Relaxed structures: amorphous Ga39Sn32In29 oxide

A learned potential made each cell by melting and quenching, and DFT then relaxed it at 0 K.

A cell of the glass, with its volume free (Ga15In11O63Sn12), relaxed in r2SCAN+rVV10:
101
Lattice="10.7363 0 0 0 10.7363 0 0 0 10.7363" pbc="T T T"
O 7.136 3.628 0.042
O 0.615 3.95 0.121
Sn 4.738 0.708 0.153
Sn 7.277 5.611 0.581
O 4.812 2.574 0.769
In 1.682 5.714 0.938
O 3.455 7.217 0.874
In 9.807 3.051 1.239
O 8.046 7.436 1.161
O 3.176 10.698 1.192
In 7.379 9.433 1.484
O 5.425 5.307 1.667
O 0.961 9.645 1.693
Ga 4.049 3.93 1.767
O 10.673 6.951 1.832
O 6.012 0.417 1.884
In 6.581 2.615 1.972
O 8.089 4.69 2.199
Ga 4.709 6.902 2.223
O 8.426 1.911 2.316
O 5.826 8.357 2.517
Ga 1.769 0.317 2.621
O 0.335 1.67 2.609
O 2.48 4.472 2.567
O 9.095 9.962 2.613
O 10.656 4.282 2.815
In 4.669 9.977 2.968
Sn 9.404 5.788 3.141
Sn 10.587 8.678 3.057
O 4.987 3.11 3.237
O 2.627 1.702 3.522
Ga 1.332 3.251 3.537
Sn 9.413 0.889 3.749
O 2.784 9.637 3.753
O 3.964 6.854 3.897
O 8.94 7.676 3.853
O 0.891 7.458 4.316
Ga 2.633 7.952 4.589
O 0.161 10.31 4.553
O 6.369 5.237 4.67
O 5.009 0.23 4.777
Ga 5.091 3.718 4.928
O 7.849 10.629 4.876
O 9.363 2.346 5.042
Ga 7.827 8.739 5.013
Ga 3.342 1.123 5.071
O 9.315 5.296 5.124
O 6.692 2.788 5.446
O 1.37 3.336 5.441
O 6.047 8.423 5.385
Sn 5.19 6.627 5.643
Ga 6.564 0.972 5.653
O 4.076 4.987 5.909
O 4.052 2.491 6.012
Sn 7.734 4.445 6.031
In 10.471 6.888 6.109
O 3.534 7.88 6.237
O 2.683 0.01 6.377
Ga 0.866 10.253 6.36
O 8.72 8.134 6.462
Ga 2.42 4.408 6.577
In 10.442 2.635 6.708
In 4.559 9.644 6.655
O 1.459 5.927 6.85
O 0.767 8.56 6.953
O 6.68 5.94 7.101
O 5.675 0.617 7.269
O 0.179 0.758 7.545
O 8.555 3.427 7.564
Ga 4.498 2.1 7.806
O 9.535 5.98 7.797
Ga 7.992 7.041 7.795
O 8.297 0.549 8.146
O 3.137 3.6 8.138
In 1.941 7.468 8.247
O 5.62 8.756 8.222
O 5.84 3.329 8.289
O 0.569 3.592 8.333
O 3.758 6.542 8.64
Sn 7.549 2.517 9.114
Sn 7.064 9.943 9.076
Ga 10.42 5.024 9.181
O 8.097 8.169 9.174
O 3.568 1.385 9.31
In 4.677 4.783 9.254
Sn 9.98 0.351 9.406
O 2.899 9.038 9.468
Sn 1.959 2.826 9.697
O 6.361 1.018 9.792
O 0.804 6.507 9.824
O 0.166 9.302 9.801
Sn 4.568 7.889 9.888
O 5.974 6.33 9.964
O 9.322 2.173 10.057
O 1.074 1.021 10.288
O 9.083 5.543 10.372
In 9.704 7.667 10.525
O 8.467 10.207 10.601
O 3.161 4.319 10.693
O 5.598 9.455 10.683
Ga 1.768 9.951 10.661

A cell of the glass, with its volume free (Ga15In11O63Sn12), relaxed in r2SCAN+rVV10:
101
Lattice="10.8581 0 0 0 10.8581 0 0 0 10.8581" pbc="T T T"
O 10.03 6.009 0.309
O 3.041 9.93 0.287
Ga 9.628 9.91 0.362
Sn 0.141 4.228 0.616
O 8.683 0.601 0.785
Sn 4.885 9.2 0.764
O 0.841 2.293 0.87
O 4.169 5.838 0.924
O 1.929 4.933 1.122
O 7.699 4.746 1.176
O 4.897 1.827 1.341
O 0.25 10.473 1.278
Sn 6.043 5.784 1.483
O 8.973 8.607 1.564
O 1.036 7.701 1.724
Sn 6.767 1.388 1.843
In 2.874 2.46 1.772
Ga 10.134 7.15 1.751
O 6.155 7.759 1.786
Ga 2.58 6.494 1.936
Sn 1.893 9.621 1.972
O 6.323 10.265 1.961
In 10.232 1.494 2.149
O 3.544 8.278 2.205
O 10.342 3.833 2.489
O 2.686 0.573 2.588
Ga 7.404 8.879 2.564
O 8.294 2.283 2.698
O 3.746 3.781 3.078
Sn 8.485 4.264 3.131
O 9.143 6.261 3.088
O 6.502 4.886 3.353
O 2.354 6.219 3.766
O 6.085 1.662 3.879
O 10.65 0.694 3.981
O 1.888 9.568 4.074
O 1.564 2.622 4.205
Ga 2.461 4.317 4.348
O 7.956 8.776 4.303
Ga 2.156 0.798 4.356
In 3.542 8.152 4.405
In 5.291 3.591 4.513
O 5.225 9.379 4.482
Ga 9.037 7.288 4.607
O 10.754 7.858 4.714
Ga 5.342 0.279 4.834
O 8.861 3.672 5.089
O 5.012 6.84 5.197
In 10.856 9.923 5.279
O 3.776 1.078 5.4
In 10.701 2.403 5.46
O 1.063 4.802 5.523
Ga 1.106 6.681 5.484
O 3.769 4.409 5.725
In 6.473 8.133 5.816
O 8.041 6.586 5.929
O 1.349 0.499 6.075
O 2.615 7.451 6.197
O 6.483 0.085 6.296
O 9.448 0.873 6.4
In 7.664 1.85 6.433
O 6.235 3.303 6.392
Ga 3.926 6.082 6.588
In 9.02 5.07 6.946
O 10.141 9.241 7.124
O 0.166 6.336 7.189
Sn 2.997 0.818 7.288
O 10.378 3.498 7.288
Sn 1.27 4.455 7.586
O 2.116 2.592 7.729
O 5.497 6.034 7.699
O 3.964 9.825 7.735
O 6.598 8.613 7.904
Ga 5.943 4.241 7.969
O 2.905 5.471 8.144
Ga 9.482 10.733 8.09
O 4.835 1.445 8.224
Sn 5.894 10.496 8.222
O 7.738 4.147 8.437
O 7.737 0.722 8.516
Sn 10.526 7.805 8.543
O 9.015 6.462 8.712
O 1.972 0.103 8.878
Ga 5.85 7.287 9.011
O 10.17 1.074 9.341
Ga 2.801 9.29 9.292
O 1.427 8.06 9.374
O 9.449 9.273 9.541
In 1.205 1.891 9.613
O 5.089 3.927 9.559
O 1.063 4.181 9.617
O 4.471 8.118 9.929
Ga 8.567 1.781 10.043
In 3.191 4.76 10.119
Sn 8.35 5.19 10.127
Sn 5.007 1.956 10.179
O 5.563 10.654 10.237
O 6.696 6.355 10.356
O 3.094 2.563 10.507
O 9.399 3.46 10.451
O 6.927 2.252 10.779

A cell of the glass, with its volume free (Ga15In11O63Sn12), relaxed in r2SCAN+rVV10:
101
Lattice="10.7915 0 0 0 10.7915 0 0 0 10.7915" pbc="T T T"
Sn 4.515 2.593 0.199
O 5.119 9.702 0.265
O 3.24 1.06 0.41
O 7.497 3.809 0.497
O 1.904 6.144 0.685
O 7.92 9.556 0.652
O 0.475 0.836 0.829
O 10.345 8.398 0.831
O 2.22 9.516 0.862
O 5.95 1.45 1.005
In 9.396 0.169 1.345
O 5.128 6.184 1.265
O 1.354 3.323 1.461
In 6.155 8.201 1.527
O 7.779 6.665 1.588
Sn 3.821 10.32 1.757
O 4.872 3.461 1.992
Sn 6.957 2.832 2.235
O 10.245 6.041 2.155
Ga 1.224 1.675 2.297
Sn 1.167 5.103 2.294
O 8.097 1.209 2.581
O 4.234 8.493 2.58
O 8.934 3.668 2.771
Ga 8.387 5.433 2.929
Sn 9.91 7.875 2.866
O 2.717 0.898 3.009
O 9.351 9.745 3.113
In 4.638 5.248 3.216
O 5.051 0.044 3.349
O 2.658 5.971 3.263
O 6.849 8.81 3.449
O 6.689 4.63 3.499
O 10.779 1.356 3.661
O 0.7 8.477 3.948
O 0.62 4.194 4.021
In 7.325 0.043 4.07
O 6.181 2.154 4.126
Ga 9.989 2.969 4.167
O 8.884 6.673 4.243
Sn 4.158 1.658 4.261
Sn 5.095 8.86 4.429
O 3.566 3.561 4.466
O 4.902 6.814 4.774
In 2.26 7.384 4.776
In 10.545 10.29 4.811
O 3.225 9.196 5.071
Ga 6.804 3.562 5.24
O 8.652 3.088 5.436
Ga 1.964 3.985 5.35
O 8.731 0.081 5.658
O 6.03 10.152 5.77
O 3.527 0.955 6.016
O 2.128 5.706 5.987
O 0.914 2.715 6.093
Ga 8.648 6.619 6.119
O 7.113 5.167 6.155
O 9.747 8.292 6.291
Ga 5.689 6.389 6.484
O 5.958 2.679 6.686
Ga 2.76 9.996 6.682
O 0.83 10.605 6.73
O 7.188 7.572 6.789
In 7.81 9.54 6.981
O 9.694 5.371 7.129
O 1.885 8.112 7.066
Ga 8.892 3.656 7.164
O 4.507 4.999 7.266
In 5.147 0.858 7.396
O 4.507 7.58 7.376
Ga 0.571 1.639 7.488
Sn 2.913 6.283 7.759
Sn 0.135 8.822 7.811
O 9.757 2.311 8.101
Ga 5.723 3.825 8.206
O 3.702 10.267 8.238
O 6.437 10.279 8.477
O 7.644 3.79 8.571
O 1.479 5.087 8.616
O 9.136 9.357 8.717
Ga 10.374 5.56 8.876
O 1.593 1.65 9.042
O 5.216 2.211 9.15
In 4.915 8.719 9.087
O 0.118 7.311 9.23
O 1.14 9.581 9.396
O 5.411 5.055 9.697
O 8.677 6.227 9.718
O 3.259 7.262 9.687
Ga 8.733 2.97 9.887
In 1.348 3.461 10.044
O 10.201 4.123 10.099
O 6.596 7.676 10.15
Ga 1.753 0.253 10.33
Sn 8.753 8.14 10.262
In 6.787 0.247 10.362
O 8.592 1.273 10.49
O 3.262 4.03 10.475
Sn 6.974 5.671 10.712
Sn 1.422 7.963 10.705
Ga 3.811 5.783 10.79
